Relaxed structures: Si0.09375Ge0.90625/Hg0.1875Zn0.8125S0.6875Se0.125Te0.1875 on GaAs(110)

Each layer is strained to the substrate's lattice, and an alloy is one quasirandom cell.

Bulk Hg0.1875Zn0.8125S0.6875Se0.125Te0.1875, strained in its (110) plane (3 Hg, 11 S, 2 Se, 3 Te and 13 Zn atoms), relaxed in r2SCAN+rVV10:
32
Lattice="7.9917 0 0 0 11.302 0 0 0 7.9379" pbc="T T T"
Te 1.917 4.241 0.93
Zn 4.101 0.073 0.989
Hg 4.13 5.827 0.998
S 5.954 9.884 1.048
Se 2.034 10.027 0.955
S 6.024 4.071 1.054
Zn 7.736 5.634 1.129
Zn 7.882 11.24 1.108
S 4.178 1.272 3.011
S 7.818 1.257 3.021
Zn 5.984 2.761 3.026
S 7.791 6.969 3.037
Hg 1.939 8.35 3.005
Zn 5.979 8.526 3.034
Hg 2.005 2.571 3.072
S 4.151 7.113 3.159
S 5.957 4.189 4.932
Zn 7.956 5.494 4.889
Zn 4.051 5.596 4.913
S 5.984 9.92 4.924
Zn 7.964 11.153 4.859
S 2.056 4.328 4.99
S 2.044 10.05 4.977
Zn 4.072 11.299 4.97
Zn 2.185 2.789 6.743
Se 4.034 7.256 6.761
S 4.066 1.4 6.912
Te 7.98 1.405 6.907
Zn 5.88 2.917 6.931
Te 7.968 7.115 6.938
Zn 2.057 8.683 6.854
Zn 5.957 8.724 6.928

A superlattice of the two layers (58 Ge, 6 Hg, 22 S, 4 Se, 6 Si, 6 Te and 26 Zn atoms), relaxed in r2SCAN:
128
Lattice="7.9917 0 0 0 11.302 0 0 0 31.7667" pbc="T T T"
Ge 5.958 4.295 0.906
Ge 1.983 10.02 0.937
Ge 6.017 10.019 0.925
Ge 4 0.122 1.031
Ge 2.045 4.291 0.953
Ge 0.007 5.631 1.115
Ge 4.001 5.74 1.12
Si 0.004 0.062 1.157
Si 0.001 1.579 2.969
Ge 3.998 1.622 2.966
Ge 1.969 2.98 3.004
Ge 6.026 2.985 2.972
Ge 0.005 7.246 2.966
Ge 3.999 7.281 2.996
Ge 2.002 8.675 2.974
Ge 5.997 8.68 2.976
Ge 0.004 0.209 4.948
Ge 3.991 0.164 4.941
Ge 1.984 4.381 5.009
Ge 6.01 4.405 4.968
Ge 0.006 5.83 4.968
Ge 3.992 5.802 4.953
Ge 1.982 10.07 4.97
Ge 6.009 10.081 4.976
Ge 3.967 1.609 6.932
Ge 3.996 7.255 6.93
Ge 0.025 1.592 6.976
Si 1.991 2.99 6.964
Ge 5.997 2.992 6.967
Ge 7.987 7.247 6.956
Ge 1.986 8.666 6.968
Ge 6.001 8.67 6.969
Ge 3.991 0.184 8.93
Si 7.99 0.206 8.947
Ge 1.994 4.393 8.905
Ge 3.989 5.813 8.896
Ge 7.989 5.812 8.932
Ge 5.988 4.406 8.964
Ge 1.962 10.102 8.953
Ge 6.022 10.1 8.961
Si 0.001 1.594 10.856
Ge 3.981 1.596 10.922
Ge 1.963 2.989 10.905
Ge 0.004 7.218 10.931
Ge 3.979 7.228 10.873
Ge 1.987 8.649 10.926
Ge 5.992 8.634 10.944
Ge 6.016 2.974 10.962
Ge 0.003 0.241 12.819
Ge 3.98 5.798 12.848
Ge 3.983 0.197 12.922
Ge 1.976 4.361 12.942
Ge 0.003 5.834 12.947
Ge 1.971 10.093 12.901
Ge 6.009 10.147 12.883
Ge 6.003 4.419 12.972
Ge 4.019 7.326 14.741
Si 1.983 2.798 14.78
Ge 1.92 8.566 14.823
Ge 6.042 8.662 14.815
Ge 0.01 1.443 14.935
Ge 6.004 2.864 14.891
Ge 3.978 1.47 15.008
Ge 7.928 7.129 15.023
Hg 4.276 5.846 16.695
Zn 7.86 11.249 16.828
Te 1.943 4.21 16.877
Zn 7.725 5.645 16.911
S 5.984 9.727 16.947
Se 1.993 9.882 16.893
Zn 4.118 11.255 16.887
S 6.078 3.941 16.999
S 7.826 1.062 18.894
Hg 2.003 2.376 18.925
Zn 6.007 2.554 18.949
Hg 1.96 8.128 18.921
S 4.177 1.089 18.96
S 7.793 6.785 18.953
Zn 5.973 8.302 18.959
S 4.151 6.879 19.061
Zn 7.967 10.966 20.74
S 5.962 4.007 20.824
Zn 7.959 5.308 20.79
Zn 4.047 5.408 20.835
S 5.98 9.742 20.811
S 2.053 4.133 20.867
S 2.051 9.866 20.866
Zn 4.068 11.126 20.907
Zn 2.18 2.615 22.641
Se 4.04 7.056 22.693
Zn 2.075 8.496 22.74
S 4.065 1.229 22.826
Te 7.982 1.219 22.796
Zn 5.886 2.733 22.812
Te 7.977 6.941 22.823
Zn 5.957 8.537 22.812
Te 1.921 4.058 24.771
Se 2.039 9.851 24.771
Zn 4.101 11.195 24.822
S 6.023 3.905 24.853
Zn 7.744 5.457 24.941
Hg 4.12 5.662 24.908
S 5.959 9.713 24.86
Zn 7.892 11.066 24.946
S 4.184 1.095 26.835
Zn 5.996 2.572 26.794
S 7.788 6.804 26.841
Hg 1.929 8.192 26.827
Zn 5.985 8.365 26.835
S 7.827 1.066 26.877
Hg 2.011 2.387 26.924
S 4.147 6.967 27.057
S 5.957 4.012 28.66
Zn 7.954 5.291 28.659
S 5.976 9.738 28.733
Zn 7.966 10.969 28.736
S 2.047 4.158 28.814
Zn 4.042 5.413 28.779
S 2.049 9.874 28.803
Zn 4.06 11.124 28.793
Te 0.006 7.001 30.641
S 4.008 1.317 30.695
Te 0.007 1.377 30.73
Zn 5.818 2.878 30.732
Se 3.998 6.994 30.737
Zn 2.192 2.889 30.782
Zn 2.085 8.613 30.77
Zn 5.913 8.58 30.774
